Relaxed structures: amorphous Ti67Ta14Al12Nb7 oxide

A learned potential made each cell by melting and quenching, and DFT then relaxed it at 0 K.

A cell of the glass, with its volume free (Al4Nb2O65Ta4Ti22), relaxed in r2SCAN+rVV10:
97
Lattice="10.3857 0 0 0 10.3857 0 0 0 10.3857" pbc="T T T"
O 9.301 7.054 0.285
O 2.42 3.167 0.464
Ti 10.383 1.265 0.67
O 7.107 9.384 0.72
O 6.651 6.722 0.803
Ti 5.461 0.124 0.883
O 10.116 3.202 0.941
O 8.462 1.385 1.061
O 5.106 3.585 1.089
O 3.507 6.192 1.069
Al 8.405 3.516 1.345
O 10.047 9.921 1.303
O 2.791 9.146 1.588
O 0.976 5.541 1.744
O 4.261 0.98 1.963
Ta 1.394 3.71 1.986
Ti 2.356 7.371 2.032
Ti 9.869 6.729 2.098
O 1.286 1.56 2.151
O 8.424 5.224 2.251
Nb 8.48 9.932 2.277
O 0.667 7.925 2.504
O 8.4 8.063 2.647
Al 4.59 4 2.67
Nb 6.679 6.673 2.692
Ta 2.686 0.464 2.938
O 5.328 5.536 2.931
O 7.912 3.041 2.983
O 6.7 0.428 3.066
O 2.906 3.924 3.155
O 5.858 8.244 3.301
O 0.116 3.607 3.563
O 2.983 7.074 3.752
O 9.174 0.183 3.913
O 5.239 2.965 3.965
O 1.561 9.792 4.019
O 9.87 6.204 4.092
Ti 6.782 2.145 4.175
Ta 8.965 4.445 4.155
O 2.722 1.708 4.305
Ti 5.925 9.713 4.494
O 4.182 10.066 4.479
O 7.323 5.945 4.564
Ti 0.139 10.063 5.122
Ti 3.239 3.265 5.236
O 7.871 3.229 5.396
O 3.919 4.961 5.435
Ti 3.245 6.666 5.483
O 0.279 8.363 5.54
O 6.456 1.006 5.605
O 6.86 8.845 5.835
Ti 10.227 6.722 5.971
O 1.714 3.561 6.113
O 9.616 4.77 6.058
O 1.628 6.061 6.196
Ti 6.873 6.745 6.15
Ti 3.121 10.292 6.203
O 1.311 0.631 6.269
O 2.954 8.568 6.315
O 4.139 2.006 6.364
O 5.013 7.128 6.387
O 8.551 7.425 6.594
O 9.479 10.285 6.868
Ti 8.135 3.931 7.181
O 4.869 10.033 7.218
Ti 5.543 1.375 7.306
O 7.102 5.362 7.329
Ti 8.06 9.25 7.379
Ta 0.877 4.475 7.601
Al 4.876 8.321 7.718
O 6.9 2.681 7.978
O 0.051 6.31 8.021
Ti 0.716 0.432 8.084
O 2.707 0.297 8.18
O 7.205 0.307 8.271
O 9.572 3.722 8.265
O 1.382 2.522 8.356
O 6.491 8.043 8.475
O 0.934 9.071 8.627
O 4.462 2.407 8.834
O 2.201 4.992 8.821
O 3.651 7.791 8.862
O 8.897 8.569 8.9
O 9.663 1.114 9.264
O 4.937 5.175 9.263
Al 0.052 7.575 9.301
Ti 2.73 2.025 9.39
Ti 7.821 1.617 9.469
Ti 3.427 6.096 9.676
Ti 5.65 3.588 9.829
Ti 2.537 9.178 9.859
Ti 7.511 7.888 10.044
O 4.354 9.869 10.08
O 1.629 0.595 10.194
O 7.56 3.562 10.195
O 1.634 7.549 10.323
O 6.184 1.471 10.355

A cell of the glass, with its volume free (Al4Nb3O70Ta5Ti22), relaxed in r2SCAN+rVV10:
104
Lattice="10.6906 0 0 0 10.6906 0 0 0 10.6906" pbc="T T T"
O 9.404 0.512 0.107
Al 5.759 5.561 0.237
Ti 2.734 9.807 0.258
Al 9.746 4.304 0.533
O 3.296 8.123 0.64
O 4.054 5.555 0.66
O 3.309 2.674 0.818
O 8.493 3.073 0.752
Ti 2.372 6.561 0.789
O 5.827 3.94 0.961
O 6.897 9.318 1.127
O 6.782 6.479 1.276
Ti 10.346 8.756 1.329
O 6.37 1.289 1.402
O 1.32 9.743 1.45
Ti 9.726 1.237 1.74
O 0.591 2.276 1.66
O 0.694 7.156 1.656
O 2.141 4.846 1.806
Ti 7.103 2.881 1.9
Ta 5.499 10.388 1.854
Ta 3.997 3.967 1.991
O 3.542 10.437 2.065
O 10.206 4.694 2.158
O 9.064 7.814 2.23
Ta 7.183 7.881 2.422
O 9.798 10.268 2.507
Ti 0.927 3.851 2.841
O 5.311 8.514 2.851
O 8.592 1.918 3.073
O 4.629 5.606 3.248
O 2.547 7.509 3.244
O 5.4 3.239 3.273
O 7.734 4.176 3.271
Nb 2.164 9.803 3.377
O 2.774 3.112 3.466
Al 0.722 6.979 3.52
O 5.663 0.363 3.695
O 0.602 8.78 3.833
O 7.729 9.294 3.795
Ti 4.198 7.345 3.897
O 1.601 0.711 3.964
Ti 6.178 4.779 4.064
O 7.043 6.629 4.086
O 1.136 5.361 4.182
Ti 9.393 9.172 4.327
O 0.168 2.927 4.497
Ti 8.954 3.187 4.493
O 9.788 7.145 4.537
O 3.535 9.6 4.668
Ti 2.382 2.121 4.982
O 9.461 4.849 5.29
Ti 5.009 10.655 5.265
O 9.932 10.676 5.33
Ta 8.316 6.41 5.626
O 4.109 6.911 5.567
O 3.974 1.632 5.71
O 6.926 4.669 5.7
O 5.727 8.97 5.75
Ti 0.79 4.636 5.881
O 8.457 2.201 5.961
O 8.494 8.371 6.043
O 2.34 3.555 6.161
O 1.328 1.139 6.641
O 6.207 0.415 6.762
Nb 10.107 1.156 6.751
O 1.314 5.966 6.898
O 6.544 6.876 6.872
Al 4.953 7.716 6.899
O 1.896 8.937 6.942
Ti 7.211 9.29 7.009
O 10.54 3.465 7.175
O 8.447 0.038 7.346
O 4.794 4.348 7.333
Ti 3.832 2.865 7.498
O 8.661 5.82 7.543
Ti 6.443 5.137 7.702
Ti 7.345 1.771 7.777
O 3.541 0.417 7.975
Ti 1.794 10.379 7.995
O 3.739 7.131 8.061
Nb 1.932 7.339 8.14
O 7.538 3.629 8.187
O 10.554 7.562 8.217
O 5.5 9.044 8.177
O 10.602 10.569 8.283
O 5.434 2.064 8.35
O 9.153 1.953 8.504
Ti 9.468 3.86 8.549
O 7.987 8.636 8.646
Ta 5.218 0.109 8.822
O 2.721 3.075 8.885
Ti 9.127 7.114 8.994
O 7.112 0.481 9.282
O 6.236 5.804 9.31
Ti 8.973 10.264 9.31
O 2.011 9.053 9.373
O 1.723 6.386 9.839
O 1.869 0.77 10.04
O 0.123 3.487 10.009
O 9.257 5.438 9.963
Ti 1.814 2.493 10.388
O 9.665 8.657 10.352
O 4.621 10.464 10.6

A cell of the glass, with its volume free (Al4Nb2O65Ta4Ti22), relaxed in r2SCAN+rVV10:
97
Lattice="10.3428 0 0 0 10.3428 0 0 0 10.3428" pbc="T T T"
Al 9.001 5.606 0.083
Ti 9.896 8.849 0.223
Nb 2.828 5.769 0.362
O 7.064 3.056 0.646
O 9.955 2.216 0.869
O 1.245 6.547 0.949
O 7.397 10.279 0.892
Ti 6.038 4.518 0.969
Al 3.816 1.934 1.086
O 5.289 0.984 1.269
O 8.703 8.149 1.44
O 0.54 9.822 1.372
Ti 7.008 1.56 1.709
O 1.93 4.262 1.788
O 9.413 5.429 1.767
O 2.372 1.36 1.926
O 4.454 3.43 1.88
O 3.893 6.107 2.039
Ti 0.847 2.551 2.129
O 5.787 8.376 2.117
O 3.062 9.053 2.314
Ti 7.484 9.002 2.451
O 6.517 5.211 2.585
Ta 0.635 5.697 2.726
Ti 4.222 7.802 2.801
Ta 1.471 9.959 3.026
O 0.803 7.793 3.097
O 7.856 0.437 3.16
O 6.937 2.565 3.348
Ti 3.456 4.263 3.332
O 0.541 1.406 3.527
O 0.225 3.795 3.473
O 8.19 8.275 4.017
Ti 6.605 4.219 4.1
O 2.314 5.577 4.067
O 2.86 2.894 4.346
O 4.882 1.132 4.431
O 10.3 6.016 4.546
O 6.123 9.555 4.517
O 4.816 4.346 4.632
O 4.042 7.932 4.627
Ti 9.95 7.913 4.554
O 0.182 9.703 4.567
Ti 6.876 0.99 4.692
O 2.584 10.002 4.744
Ti 0.312 2.768 5.125
O 7.727 4.725 5.364
Ti 4.367 9.913 5.449
O 6.223 6.856 5.483
Ti 4.295 2.541 5.585
O 6.286 2.595 5.785
O 9.048 2.64 5.77
Ti 1.503 5.931 5.839
Ti 7.161 8.375 5.771
O 8.849 7.33 6.043
O 1.19 1.441 6.135
O 0.962 7.823 6.065
O 7.708 0.164 6.162
Ti 1.27 10.03 6.245
O 0.978 4.165 6.324
Ti 4.62 7.201 6.326
O 3.256 5.887 6.639
O 3.929 0.967 6.688
O 5.476 8.865 6.703
Nb 7.623 3.705 7.002
O 3.453 3.316 7.145
O 3.159 8.586 7.081
O 9.96 9.631 7.161
O 0.505 6.096 7.625
Ta 9.797 7.734 7.661
O 7.986 5.268 7.826
O 7.778 8.337 7.812
O 5.877 3.814 7.907
Ti 8.207 0.279 7.989
O 5.371 6.376 7.954
O 1.896 0.172 8.189
Ti 2.653 1.888 8.169
Al 0.855 4.449 8.22
Ti 4.357 4.733 8.175
O 8.514 2.183 8.306
O 0.958 2.642 8.564
O 6.536 0.319 8.727
Ti 6.947 6.923 8.878
Ta 2.736 8.88 8.865
O 2.398 4.827 9.076
O 0.898 8.349 9.184
Al 9.786 2.604 9.52
O 9.871 4.39 9.502
O 9.102 7.127 9.469
O 9.192 10.101 9.502
O 3.462 2.17 9.709
O 3.353 7.284 9.784
O 3.961 9.884 9.848
O 6.141 8.148 9.856
O 4.653 4.89 10.057
Ti 5.808 9.913 10.179
O 7.218 5.656 10.316

A cell of the glass, with its volume free (Al3Nb2O66Ta5Ti22), relaxed in r2SCAN+rVV10:
98
Lattice="10.4783 0 0 0 10.4783 0 0 0 10.4783" pbc="T T T"
O 6.594 2.177 0.038
O 4.842 4.475 0.039
Ti 1.702 1.534 0.117
Al 9.167 5.438 0.06
Ti 4.67 1.644 0.293
O 0.229 2.5 0.36
O 8.684 3.734 0.402
O 3.119 2.662 0.573
Ta 6.706 4.447 0.783
O 0.308 5.22 0.787
O 10.29 7.79 0.755
Nb 8.416 1.753 0.932
O 7.722 5.999 0.883
Ti 1.331 6.799 0.942
O 3.084 5.832 1.123
Ta 3.935 9.209 1.135
O 9.22 10.474 1.087
Ti 0.205 9.538 1.157
O 2.097 8.661 1.462
O 4.984 0.226 1.635
O 1.286 0.676 1.855
Ti 0.222 3.655 1.892
O 4.965 2.612 2.049
Ta 3.912 4.347 2.04
O 7.292 0.744 2.178
O 7.34 3.169 2.242
O 5.604 5.151 2.244
O 1.861 3.663 2.6
O 9.662 2.157 2.651
O 1.377 6.719 2.915
O 4.083 8.477 2.953
Ti 5.983 1.403 3.148
O 9.688 4.672 3.155
O 0.08 9.262 3.154
Ti 0.473 0.829 3.593
Ti 2.065 8.484 3.708
O 3.583 4.912 3.839
Ti 8.287 3.467 3.854
O 7.167 9.137 4.068
Ti 0.186 6.089 4.165
O 2.152 10.351 4.176
O 5.051 0.116 4.347
O 3.739 2.34 4.324
O 8.922 6.899 4.251
Nb 8.92 8.975 4.532
O 7.189 1.9 4.57
Ti 2.515 3.635 4.576
O 7.173 4.576 4.559
O 5.953 6.935 4.574
O 1.042 2.169 4.658
Ta 5.227 8.602 4.71
O 9.436 0.365 4.792
Al 3.495 0.755 4.977
Al 7.454 6.204 5.023
O 0.913 7.81 5.041
O 0.897 4.829 5.166
O 3.289 8.356 5.257
O 9.236 3.194 5.503
Ti 8.261 1.579 6.117
O 8.696 8.491 6.245
Ti 0.367 3.041 6.454
O 2.364 3.268 6.454
O 5.587 8.746 6.572
O 3.53 0.801 6.724
Ti 1.969 8.013 6.739
O 7.714 5.967 6.766
O 2.44 6.34 7.065
O 7.556 0.315 7.19
O 9.997 1.509 7.15
O 4.928 4.046 7.174
O 7.28 2.723 7.376
O 0.282 7.296 7.362
O 1.167 9.861 7.356
Ti 6.68 4.504 7.539
O 0.243 4.197 7.792
Ti 3.553 3.097 7.878
Ti 8.772 7.408 7.898
O 3.385 8.789 8.043
Ti 2.674 0.067 8.132
Ti 1.032 5.81 8.203
Ta 5.419 8.38 8.447
Ti 10.05 0.087 8.5
O 4.838 6.498 8.461
Ti 6.791 1.218 8.649
O 2.063 1.788 8.71
O 7.16 7.732 8.693
O 9.32 9.035 8.688
O 4.807 1.987 8.88
O 2.753 4.48 8.854
O 9.568 6.129 9.019
O 6.964 4.671 9.226
O 5.86 10.155 9.161
O 8.555 1.15 9.471
O 1.945 6.768 9.643
Ti 3.732 5.787 9.689
O 0.778 10.372 9.917
O 3.334 0.141 10.294
O 4.692 8.023 10.446

A cell of the glass, with its volume free (Al5Nb2O69Ta5Ti22), relaxed in r2SCAN+rVV10:
103
Lattice="10.4999 0 0 0 10.4999 0 0 0 10.4999" pbc="T T T"
O 1.757 1.784 0.031
O 1.963 7.524 0.026
O 8.939 0.644 0.176
O 6.27 0.554 0.518
Ti 4.978 4.704 0.519
O 10.4 5.976 0.48
O 7.785 7.345 0.529
O 10.254 3.387 0.673
O 5.347 8.453 0.657
O 1.101 9.858 0.897
O 3.474 3.527 1.014
O 6.016 3.425 1.081
O 3.534 6.177 1.213
Ti 4.971 1.766 1.342
Al 9.032 6.528 1.5
Al 7.761 0.766 1.593
O 3.778 0.356 1.708
Ti 1.494 6.436 1.66
O 8.342 4.868 1.774
Ti 6.688 8.187 1.956
O 5.859 5.951 2.168
O 1.33 4.72 2.253
O 7.875 9.566 2.264
Ti 2.14 10.453 2.306
O 8.772 2.084 2.397
O 10.386 7.466 2.38
Ti 9.639 3.588 2.477
O 6.408 1.3 2.728
O 1.57 1.709 2.78
Ti 2.534 3.292 2.791
Ti 4.255 6.675 2.979
O 8.018 7.162 2.973
O 4.264 2.533 3.08
O 10.311 10.345 3.198
O 2.36 7.026 3.289
Ti 7.263 5.201 3.353
O 5.261 8.23 3.384
Ta 9.476 8.737 3.623
O 2.319 9.476 3.765
O 9.076 4.897 3.955
O 10.492 3.102 4.233
O 6.359 3.798 4.267
Ti 0.406 1.337 4.41
Ta 5.601 1.814 4.366
O 4.385 5.596 4.352
O 2.589 3.766 4.473
O 4.644 0.273 4.697
Al 1.978 8.002 4.838
Al 4.845 9.101 4.889
O 6.909 6.023 5.043
O 8.094 8.915 4.952
O 0.214 8.425 5.059
O 7.031 1.282 5.512
O 9.649 0.722 5.556
O 1.772 1.41 5.587
Ti 9.968 4.689 5.589
O 3.557 8.197 5.715
Nb 5.35 4.79 5.84
O 4.625 2.716 5.981
Ti 2.517 2.966 6.141
O 9.276 6.469 6.068
O 1.466 6.658 6.14
Ti 8.182 0.068 6.187
Ti 7.386 7.357 6.246
O 5.966 8.648 6.209
O 8.843 3.652 6.407
O 1.058 4.072 6.603
O 3.548 4.768 6.732
O 5.556 6.316 6.932
O 6.454 3.724 7.187
Al 4.495 7.717 7.174
O 8.936 9.049 7.235
Nb 10.4 7.714 7.271
Ti 2.079 5.578 7.533
O 1.398 8.777 7.634
O 8.392 0.961 7.873
O 3.096 2.357 7.933
O 5.443 0.532 7.964
O 7.68 7.004 8.044
Ta 5.141 2.429 8.097
Ta 8.208 3.062 8.146
O 0.262 6.107 8.286
O 3.258 6.889 8.309
O 5.161 8.39 8.693
O 10.089 2.775 8.801
O 0.298 0.264 9.009
O 8.563 4.657 9.136
Ti 8.921 9.987 9.054
O 6.78 2.477 9.195
O 4.554 3.945 9.294
O 1.775 4.438 9.261
O 10.038 8.407 9.336
O 7.224 9.404 9.412
Ti 6.762 7.501 9.476
Ti 10.337 4.708 9.649
Ta 1.384 9.253 9.617
Ti 5.266 10.233 9.629
Ti 2.837 2.972 9.735
O 3.325 9.472 9.698
O 4.387 1.545 9.934
O 5.416 6.236 9.929
Ti 3.868 7.509 10.063
Ti 10.467 1.715 10.268

A cell of the glass, with its volume free (Al4Nb3O70Ta5Ti22), relaxed in r2SCAN+rVV10:
104
Lattice="10.6938 0 0 0 10.6938 0 0 0 10.6938" pbc="T T T"
O 2.547 10.123 0.335
O 0.098 0.092 0.431
Ti 1.725 1.1 0.472
O 5.044 8.748 0.454
O 3.631 4.414 0.739
O 5.945 6.483 0.756
O 10.014 6.374 0.985
Ti 1.181 6.117 1.096
O 2.882 7.076 1.102
Ti 9.017 10.494 1.195
O 8.876 8.501 1.4
O 7.03 10.179 1.372
O 7.408 2.498 1.55
Ti 4.398 6.031 1.586
Ta 6.746 8.199 1.603
Ta 3.437 9.064 1.574
Nb 5.851 1.187 1.707
O 2.131 1.939 1.986
O 4.568 2.399 2.29
Al 3.116 3.578 2.318
O 1.589 4.647 2.371
O 4.349 10.604 2.35
O 4.815 7.637 2.637
O 9.186 0.686 2.654
Ti 9.49 7.146 2.706
O 7.56 6.839 2.828
O 0.77 7.028 2.751
O 10.006 3.169 3.053
O 4.223 4.986 3.078
O 2.3 8.972 3.05
Ti 8.418 2.381 3.335
O 6.753 1.113 3.55
O 6.352 9.016 3.618
Ti 3.297 1.227 3.722
O 7.432 3.958 3.698
Ti 0.327 4.491 3.822
O 9.514 5.565 3.792
O 9.642 8.555 3.825
O 3.107 3.056 4.177
Ti 1.645 7.701 4.328
O 1.777 0.475 4.506
Ti 7.656 5.488 4.531
Ti 5.133 7.694 4.575
Ti 6.228 10.498 4.722
O 3.39 7.424 4.843
O 4.468 0.633 4.865
Ti 4.375 4.411 4.944
O 5.795 5.996 4.948
O 1.181 5.979 4.994
O 8.752 2.258 5.308
O 8.029 10.071 5.33
O 0.39 3.747 5.524
O 8.431 7.054 5.584
O 0.672 8.603 5.633
Ti 9.321 8.753 5.595
O 5.483 3.271 5.756
O 5.307 9.023 5.923
O 8.162 4.709 6.248
O 3.26 4.926 6.219
Ta 1.327 10.506 6.181
O 10.108 10.587 6.292
O 6.557 0.807 6.409
Al 9.54 3.487 6.43
Ti 8.461 0.857 6.504
Ti 1.501 5.194 6.673
O 2.759 9.435 6.875
O 1.772 1.344 7.138
Ti 5.667 2.217 7.234
Nb 8.344 6.371 7.55
O 8.662 8.352 7.479
Ti 4.518 9.699 7.503
O 10.204 4.821 7.607
O 9.733 2.166 7.73
O 1.574 6.777 7.658
O 4.334 0.865 7.77
O 1.766 3.773 8.101
O 8.342 0.111 8.233
O 4.382 3.346 8.216
O 6.648 6.561 8.156
Ti 2.862 2.223 8.311
O 7.07 2.569 8.306
O 6.046 9.18 8.479
O 0.776 9.903 8.459
Ti 1.857 8.248 8.676
Al 7.811 9.171 8.841
O 3.737 8.475 8.864
Nb 10.093 0.415 9.133
Ta 0.027 3.824 9.21
O 9.218 6.582 9.173
O 4.354 6.075 9.441
Ti 5.49 7.596 9.578
O 0.524 1.991 9.757
Ti 4.512 4.36 9.793
O 9.322 9.361 9.846
O 9.018 3.775 10.046
O 2.985 1.953 10.06
Ta 7.438 2.696 10.246
O 0.915 7.729 10.185
O 6.204 4.164 10.286
O 7.245 8.093 10.278
O 0.976 4.836 10.413
Al 9.762 7.691 10.435
O 8.659 1.113 10.464
O 5.86 1.458 10.562
